Relaxed structures from a DFT study of interstitial B at the (110) twin boundary in MnP-type NiSi

They can include metastable forms and reference structures, such as a clean host or a free molecule. Learned potentials proposed many of the starting structures, and made any amorphous part.

A periodic cell (BNi72Si72), relaxed in r2SCAN with the first 24 atoms held:
145
Lattice="5.5689 6.1081 0 -5.5689 6.1081 0 0 0 25.0817" pbc="T T T"
Ni -0.311 5.533 0.007
Ni -0.311 11.641 0.007
Si -0.963 3.313 0.412
Si -0.963 9.421 0.412
Si -1.763 7.01 0.972
Si 3.806 7.011 0.972
Ni 0.387 1.621 1.335
Ni -2.457 4.832 1.305
Ni 3.112 4.832 1.305
Ni 0.387 7.729 1.335
Si -4.619 5.471 1.932
Si 0.95 5.47 1.932
Si -1.834 2.417 23.15
Si -1.834 8.524 23.15
Ni -2.398 4.675 23.747
Ni 3.171 4.675 23.747
Ni 0.327 1.778 23.777
Ni 0.327 7.886 23.777
Si 1.022 3.957 24.109
Si 1.022 10.065 24.109
Si -3.747 6.367 24.67
Si 1.822 6.367 24.67
Ni -3.096 8.587 25.075
Ni 2.473 8.587 25.075
Si 1.887 3.082 2.232
Si 1.887 9.189 2.233
Ni -0.353 3.758 2.721
Ni -0.352 9.867 2.723
Ni -3.117 6.898 2.855
Ni 2.451 6.897 2.859
Si -0.909 1.529 3.266
Si -0.909 7.637 3.265
Si -1.862 5.158 3.623
Si 3.709 5.16 3.627
Ni -2.453 2.931 4.188
Ni -5.235 5.91 4.155
Ni 0.332 5.907 4.156
Ni -2.451 9.041 4.188
Si 0.93 3.648 4.635
Si 0.928 9.76 4.64
Si -3.722 7.329 5.076
Si 1.84 7.33 5.077
Ni -0.356 1.949 5.521
Ni -0.357 8.058 5.516
Ni -3.137 5.072 5.561
Ni 2.434 5.069 5.564
Si -0.946 5.787 6.054
Si 4.631 5.787 6.064
Si -1.893 3.338 6.444
Si -1.873 9.456 6.447
Ni 0.315 4.065 6.918
Ni 0.323 10.175 6.936
Ni -2.461 7.18 6.989
Ni 3.099 7.173 6.982
Si 0.913 1.803 7.422
Si 0.894 7.902 7.433
Si -3.729 5.471 7.864
Si 1.817 5.474 7.863
Ni -0.373 6.178 8.321
Ni 5.217 6.185 8.34
Ni 2.435 3.219 8.352
Ni 2.404 9.319 8.361
Si -0.978 3.955 8.834
Si -0.933 10.052 8.877
Si 3.62 7.564 9.233
Si -1.897 7.594 9.257
Ni 0.257 2.212 9.589
Ni 0.309 8.313 9.666
Ni -2.451 5.348 9.795
Ni 3.101 5.328 9.768
Si -4.671 6.008 10.282
Si 0.806 5.969 10.296
Si 1.877 3.616 10.606
Si 1.829 9.733 10.623
Ni 2.301 7.414 11.131
Ni -0.387 4.2 11.18
Ni -3.148 7.439 11.233
Ni -0.32 10.398 11.214
B 0.609 2.273 11.521
Si -1.021 8.239 11.567
Si -1.318 2.073 11.67
Si -1.735 5.811 12.116
Si 3.765 5.789 12.053
Ni 0.304 0.579 12.564
Ni -2.493 3.689 12.594
Ni 3.176 3.667 12.575
Ni 0.331 6.746 12.589
Si 0.924 8.999 12.984
Si 1.098 3.008 13.257
Si 1.847 5.343 13.54
Si -3.757 5.309 13.556
Ni 2.5 7.532 13.86
Ni -0.348 10.711 13.928
Ni -0.346 4.635 13.971
Ni -3.082 7.481 13.961
Si 4.658 6.849 14.511
Si -0.917 6.856 14.507
Si -1.851 3.142 14.812
Si -1.833 9.241 14.829
Ni 0.379 8.556 15.32
Ni 0.362 2.447 15.364
Ni 3.155 5.422 15.439
Ni -2.427 5.42 15.45
Si 0.969 4.688 15.876
Si 0.938 10.779 15.856
Si -3.709 7.125 16.243
Si 1.882 7.145 16.208
Ni -0.319 6.373 16.737
Ni 5.24 6.373 16.749
Ni 2.467 3.243 16.779
Ni 2.459 9.359 16.769
Si -0.944 2.521 17.248
Si -0.922 8.622 17.232
Si -1.832 4.947 17.666
Si 3.734 4.946 17.667
Ni 0.364 4.207 18.11
Ni 0.359 10.32 18.109
Ni -2.425 7.198 18.161
Ni 3.138 7.199 18.165
Si 0.945 6.474 18.642
Si -4.624 6.473 18.651
Si 1.868 2.797 19.033
Si 1.865 8.911 19.028
Ni -0.326 2.074 19.53
Ni -0.327 8.182 19.522
Ni -3.114 5.064 19.574
Ni 2.454 5.065 19.572
Si -0.924 4.326 20.009
Si -0.924 10.433 20.01
Si -1.823 6.753 20.451
Si 3.745 6.751 20.453
Ni -2.43 2.895 20.927
Ni -5.215 6.022 20.901
Ni 0.355 6.022 20.897
Ni -2.429 9.005 20.931
Si 0.947 2.135 21.464
Si 0.945 8.244 21.459
Si -3.691 4.601 21.819
Si 1.877 4.603 21.819
Ni -0.329 3.858 22.225
Ni -0.329 9.966 22.227
Ni -3.13 6.823 22.355
Ni 2.438 6.825 22.355
Si -0.895 6.141 22.851
Si 4.672 6.142 22.853

A slab (BNi72Si72), relaxed in r2SCAN with the first 24 atoms held:
145
Lattice="5.5689 6.1081 0 -5.5689 6.1081 0 0 0 37.12" pbc="T T F"
Si -1.821 2.359 17.306
Si -1.821 8.467 17.306
Ni 0.339 1.717 17.931
Ni -2.386 4.613 17.909
Ni 3.183 4.613 17.909
Ni 0.339 7.825 17.931
Si 1.032 3.9 18.268
Si 1.032 10.008 18.268
Si -3.737 6.305 18.835
Si 1.832 6.305 18.835
Ni -0.304 5.476 19.248
Ni -3.089 8.527 19.225
Ni 2.48 8.527 19.225
Ni -0.304 11.584 19.248
Si -0.96 3.261 19.644
Si -0.96 9.369 19.644
Si -1.754 6.962 20.218
Si 3.815 6.962 20.218
Ni -2.452 4.786 20.535
Ni 3.117 4.786 20.535
Ni 0.395 1.574 20.56
Ni 0.395 7.682 20.56
Si -4.607 5.432 21.175
Si 0.962 5.431 21.175
Si -1.678 5.715 6.492
Si 3.891 5.715 6.492
Ni 0.267 0.666 6.889
Ni -2.466 3.627 6.943
Ni 3.103 3.628 6.943
Ni 0.267 6.774 6.889
Si 0.972 2.783 7.089
Si 0.973 8.891 7.089
Si -3.854 5.218 7.543
Si 1.714 5.219 7.543
Ni -3.097 7.356 8.021
Ni 2.472 7.356 8.021
Ni -0.347 4.448 8.072
Ni -0.347 10.556 8.072
Si -0.966 6.74 8.692
Si 4.603 6.74 8.692
Si -1.859 2.969 8.979
Si -1.859 9.077 8.979
Ni 0.361 2.3 9.464
Ni -2.452 5.244 9.476
Ni 3.117 5.244 9.476
Ni 0.361 8.408 9.464
Si 0.935 4.535 9.974
Si 0.935 10.644 9.973
Si -3.68 6.993 10.336
Si 1.889 6.993 10.336
Ni 2.45 3.129 10.919
Ni -0.332 6.241 10.873
Ni 5.237 6.241 10.873
Ni 2.45 9.238 10.918
Si -0.926 2.394 11.379
Si -0.926 8.502 11.379
Si -1.857 4.844 11.764
Si 3.712 4.844 11.763
Ni 0.348 4.104 12.251
Ni -2.438 7.094 12.317
Ni 3.131 7.094 12.317
Ni 0.348 10.212 12.251
Si -4.627 6.369 12.771
Si 0.943 6.369 12.77
Si 1.856 2.697 13.177
Si 1.856 8.805 13.177
Ni -0.329 1.974 13.665
Ni -3.115 4.958 13.698
Ni 2.454 4.957 13.698
Ni -0.329 8.082 13.664
Si -0.923 4.232 14.151
Si -0.923 10.34 14.151
Si -1.834 6.657 14.597
Si 3.734 6.657 14.597
Ni -5.215 5.936 15.037
Ni 0.354 5.936 15.036
Ni -2.43 2.81 15.074
Ni -2.43 8.919 15.075
Si 0.942 2.056 15.608
Si 0.942 8.164 15.608
Si -3.677 4.532 15.966
Si 1.892 4.532 15.966
Ni -0.319 3.791 16.379
Ni -0.319 9.899 16.381
Ni -3.121 6.759 16.514
Ni 2.447 6.759 16.514
Si -0.886 6.076 16.999
Si 4.683 6.076 17
Si 1.892 3.038 21.459
Si 1.9 9.142 21.473
Ni -0.348 3.729 21.956
Ni -0.333 9.828 21.962
Ni -3.105 6.862 22.108
Ni 2.464 6.857 22.119
Si -0.894 1.502 22.506
Si -0.89 7.597 22.501
Si -1.846 5.131 22.873
Si 3.743 5.131 22.855
Ni -2.437 2.908 23.442
Ni -5.212 5.89 23.402
Ni 0.348 5.879 23.417
Ni -2.429 9.017 23.411
Si 0.961 3.624 23.851
Si 0.955 9.754 23.888
Si -3.723 7.327 24.331
Si 1.852 7.319 24.337
Ni -0.33 8.051 24.742
Ni -0.334 1.937 24.757
Ni -3.116 5.074 24.815
Ni 2.467 5.068 24.774
Si -0.931 5.826 25.345
Si 4.673 5.787 25.331
Si -1.862 3.345 25.694
Si -1.848 9.455 25.656
Ni 0.348 4.098 26.086
Ni -2.457 7.212 26.215
Ni 3.151 7.187 26.222
Ni 0.357 10.178 26.184
Si 0.89 1.823 26.721
Si 0.937 7.888 26.688
Si -3.689 5.499 27.146
Si 1.822 5.506 27.062
Ni 2.403 3.268 27.53
Ni 5.273 6.204 27.645
Ni 2.447 9.355 27.624
Ni -0.312 6.195 27.656
Si -0.941 4.008 27.978
Si -1.043 10.128 28.005
Si -1.859 7.656 28.471
Si 3.781 7.657 28.465
Ni 0.278 8.51 28.753
Ni 3.134 5.524 28.888
Ni 0.302 2.379 28.951
Ni -2.399 5.414 29.04
Si -4.549 6.254 29.597
Si 1.931 3.797 29.822
Si 1.651 9.945 29.896
Ni -0.15 4.72 30.019
B 1.547 5.815 29.957
Ni 2.238 7.698 30.04
Ni -0.38 10.726 30.069
Ni -3.171 7.824 30.209
Si -1.652 3.117 30.411
Si -0.078 6.896 30.39
Si -1.296 8.858 30.814

A slab (BNi72Si72), relaxed in r2SCAN with the first 24 atoms held:
145
Lattice="5.5689 6.1081 0 -5.5689 6.1081 0 0 0 37.12" pbc="T T F"
Si -1.821 2.359 17.306
Si -1.821 8.467 17.306
Ni 0.339 1.717 17.931
Ni -2.386 4.613 17.909
Ni 3.183 4.613 17.909
Ni 0.339 7.825 17.931
Si 1.032 3.9 18.268
Si 1.032 10.008 18.268
Si -3.737 6.305 18.835
Si 1.832 6.305 18.835
Ni -0.304 5.476 19.248
Ni -3.089 8.527 19.225
Ni 2.48 8.527 19.225
Ni -0.304 11.584 19.248
Si -0.96 3.261 19.644
Si -0.96 9.369 19.644
Si -1.754 6.962 20.218
Si 3.815 6.962 20.218
Ni -2.452 4.786 20.535
Ni 3.117 4.786 20.535
Ni 0.395 1.574 20.56
Ni 0.395 7.682 20.56
Si -4.607 5.432 21.175
Si 0.962 5.431 21.175
Si -1.678 5.708 6.489
Si 3.892 5.707 6.489
Ni 0.268 0.658 6.887
Ni -2.465 3.62 6.941
Ni 3.104 3.62 6.941
Ni 0.268 6.766 6.887
Si 0.973 2.776 7.088
Si 0.973 8.884 7.088
Si -3.854 5.211 7.541
Si 1.716 5.211 7.541
Ni -3.096 7.348 8.019
Ni 2.473 7.348 8.019
Ni -0.346 4.441 8.07
Ni -0.346 10.549 8.07
Si -0.965 6.733 8.69
Si 4.603 6.733 8.69
Si -1.859 2.962 8.977
Si -1.859 9.07 8.977
Ni 0.362 2.293 9.462
Ni -2.451 5.237 9.475
Ni 3.118 5.237 9.475
Ni 0.362 8.402 9.462
Si 0.936 4.529 9.972
Si 0.936 10.637 9.972
Si -3.68 6.986 10.335
Si 1.889 6.987 10.335
Ni 2.451 3.123 10.917
Ni -0.331 6.235 10.871
Ni 5.238 6.235 10.871
Ni 2.451 9.231 10.917
Si -0.925 2.388 11.378
Si -0.925 8.497 11.377
Si -1.857 4.838 11.762
Si 3.712 4.838 11.762
Ni 0.349 4.099 12.249
Ni 0.349 10.207 12.25
Ni -2.437 7.089 12.315
Ni 3.132 7.089 12.315
Si -4.627 6.365 12.769
Si 0.942 6.365 12.769
Si 1.858 2.693 13.176
Si 1.858 8.801 13.176
Ni -0.328 1.97 13.664
Ni -3.115 4.954 13.697
Ni 2.454 4.954 13.697
Ni -0.328 8.078 13.663
Si -0.922 4.229 14.15
Si -0.922 10.337 14.15
Si -1.835 6.654 14.596
Si 3.734 6.654 14.596
Ni -5.215 5.934 15.036
Ni 0.354 5.934 15.037
Ni -2.43 2.808 15.075
Ni -2.43 8.916 15.074
Si 0.942 2.054 15.607
Si 0.942 8.162 15.607
Si -3.677 4.531 15.966
Si 1.892 4.531 15.966
Ni -0.318 3.79 16.379
Ni -0.318 9.898 16.379
Ni -3.121 6.758 16.513
Ni 2.448 6.758 16.513
Si -0.886 6.076 16.999
Si 4.684 6.075 16.999
Si 1.898 3.035 21.471
Si 1.892 9.147 21.462
Ni -0.339 3.723 21.956
Ni -0.345 9.834 21.956
Ni -3.106 6.862 22.116
Ni 2.463 6.862 22.105
Si -0.89 1.492 22.506
Si -0.895 7.609 22.51
Si -1.839 5.128 22.861
Si 3.726 5.13 22.868
Ni -2.433 2.905 23.417
Ni -5.213 5.882 23.414
Ni 0.351 5.885 23.402
Ni -2.436 9.012 23.441
Si 0.956 3.632 23.869
Si 0.951 9.731 23.862
Si 1.839 7.321 24.321
Si -3.708 7.31 24.35
Ni -0.322 1.935 24.755
Ni -3.11 5.056 24.795
Ni 2.455 5.058 24.806
Ni -0.342 8.043 24.771
Si -0.919 5.792 25.317
Si 4.638 5.797 25.314
Si -1.832 3.35 25.661
Si -1.868 9.447 25.708
Ni 0.36 4.08 26.14
Ni 0.34 10.195 26.118
Ni 3.124 7.194 26.186
Ni -2.422 7.19 26.251
Si 0.927 1.82 26.722
Si 0.908 7.931 26.722
Si -3.735 5.502 27.082
Si 1.863 5.496 27.123
Ni 2.421 9.392 27.535
Ni -0.296 6.191 27.606
Ni 5.25 6.184 27.62
Ni 2.449 3.243 27.653
Si -0.952 3.964 28.048
Si -0.935 10.062 28.038
Si 3.695 7.69 28.346
Si -1.729 7.642 28.51
Ni 0.29 2.235 28.942
Ni -2.406 5.463 28.907
Ni 3.156 5.432 29.013
Ni 0.385 8.458 28.996
Si -4.45 6.237 29.569
Si 0.943 6.202 29.618
Si 1.737 3.831 29.901
Si 1.978 9.864 29.891
B 4.545 6.631 30.051
Ni -3.133 7.869 30.14
Ni -0.287 10.801 30.077
Ni -0.35 4.468 30.152
Ni 2.503 7.659 30.188
Si -1.407 9.053 30.655
Si -1.179 2.509 30.856

A slab (BNi72Si72), relaxed in r2SCAN with the first 24 atoms held:
145
Lattice="5.5689 6.1081 0 -5.5689 6.1081 0 0 0 37.12" pbc="T T F"
Si -1.821 2.359 17.306
Si -1.821 8.467 17.306
Ni 0.339 1.717 17.931
Ni -2.386 4.613 17.909
Ni 3.183 4.613 17.909
Ni 0.339 7.825 17.931
Si 1.032 3.9 18.268
Si 1.032 10.008 18.268
Si -3.737 6.305 18.835
Si 1.832 6.305 18.835
Ni -0.304 5.476 19.248
Ni -3.089 8.527 19.225
Ni 2.48 8.527 19.225
Ni -0.304 11.584 19.248
Si -0.96 3.261 19.644
Si -0.96 9.369 19.644
Si -1.754 6.962 20.218
Si 3.815 6.962 20.218
Ni -2.452 4.786 20.535
Ni 3.117 4.786 20.535
Ni 0.395 1.574 20.56
Ni 0.395 7.682 20.56
Si -4.607 5.432 21.175
Si 0.962 5.431 21.175
Si -1.677 5.712 6.49
Si 3.892 5.712 6.489
Ni 0.269 0.662 6.887
Ni -2.465 3.624 6.941
Ni 3.104 3.624 6.941
Ni 0.269 6.77 6.887
Si 0.973 2.78 7.088
Si 0.974 8.888 7.088
Si -3.853 5.215 7.541
Si 1.716 5.215 7.541
Ni -3.096 7.352 8.019
Ni 2.473 7.352 8.019
Ni -0.346 4.445 8.07
Ni -0.346 10.553 8.07
Si -0.965 6.737 8.69
Si 4.604 6.737 8.69
Si -1.858 2.966 8.977
Si -1.859 9.074 8.977
Ni 0.362 2.297 9.462
Ni -2.451 5.241 9.475
Ni 3.118 5.241 9.475
Ni 0.362 8.405 9.463
Si 0.936 4.533 9.972
Si 0.936 10.641 9.972
Si -3.679 6.99 10.335
Si 1.89 6.99 10.335
Ni 2.451 3.127 10.917
Ni -0.331 6.238 10.871
Ni 5.238 6.238 10.871
Ni 2.451 9.235 10.917
Si -0.925 2.392 11.378
Si -0.925 8.5 11.378
Si -1.856 4.841 11.762
Si 3.713 4.841 11.762
Ni 0.349 10.21 12.249
Ni 0.349 4.102 12.25
Ni -2.437 7.092 12.315
Ni 3.132 7.092 12.315
Si -4.626 6.367 12.769
Si 0.943 6.368 12.769
Si 1.857 2.695 13.176
Si 1.858 8.803 13.175
Ni -0.328 1.972 13.664
Ni -3.115 4.956 13.697
Ni 2.455 4.956 13.697
Ni -0.328 8.081 13.664
Si -0.923 4.23 14.15
Si -0.922 10.339 14.15
Si -1.834 6.656 14.596
Si 3.734 6.656 14.596
Ni -5.215 5.936 15.037
Ni 0.354 5.935 15.036
Ni -2.43 2.81 15.074
Ni -2.43 8.918 15.074
Si 0.942 2.055 15.607
Si 0.942 8.163 15.607
Si -3.677 4.532 15.966
Si 1.892 4.532 15.966
Ni -0.318 3.79 16.379
Ni -0.318 9.899 16.379
Ni -3.121 6.758 16.513
Ni 2.447 6.759 16.513
Si -0.886 6.076 16.999
Si 4.683 6.076 17
Si 1.895 3.037 21.468
Si 1.897 9.144 21.467
Ni -0.341 3.724 21.961
Ni -0.342 9.832 21.954
Ni -3.105 6.861 22.115
Ni 2.465 6.859 22.107
Si -0.889 1.495 22.508
Si -0.894 7.602 22.505
Si -1.843 5.126 22.866
Si 3.733 5.129 22.869
Ni -2.433 2.901 23.43
Ni -5.213 5.886 23.411
Ni 0.352 5.88 23.407
Ni -2.434 9.013 23.428
Si 0.959 3.626 23.868
Si 0.951 9.74 23.866
Si 1.855 7.312 24.321
Si -3.712 7.316 24.352
Ni -0.339 8.045 24.749
Ni -0.325 1.934 24.766
Ni -3.117 5.059 24.798
Ni 2.462 5.059 24.803
Si -0.93 5.801 25.319
Si 4.646 5.789 25.32
Si -1.837 3.353 25.677
Si -1.875 9.435 25.697
Ni 0.364 4.087 26.126
Ni 0.34 10.181 26.137
Ni 3.145 7.201 26.214
Ni -2.444 7.187 26.25
Si 0.951 7.897 26.649
Si 0.902 1.837 26.742
Si -3.761 5.501 27.087
Si 1.886 5.48 27.121
Ni 2.43 3.253 27.632
Ni -0.301 6.19 27.586
Ni 5.23 6.215 27.623
Ni 2.454 9.348 27.565
Si -0.973 3.977 28.007
Si -0.965 10.116 28.02
Si 3.732 7.609 28.528
Si -1.732 7.685 28.474
Ni 0.403 8.472 28.789
Ni -2.453 5.514 28.876
Ni 0.292 2.305 28.969
Ni 3.13 5.393 29.068
Si 1.027 6.296 29.493
Si -4.529 6.27 29.595
Si 1.817 10.021 29.827
Si 1.544 3.9 29.982
Ni -0.434 4.769 30.029
Ni -0.317 10.596 30.126
Ni 2.348 7.884 30.196
Ni -3.056 7.966 30.171
B -2.109 9.868 30.383
Si -1.478 2.989 30.64
Si -0.827 8.351 30.84
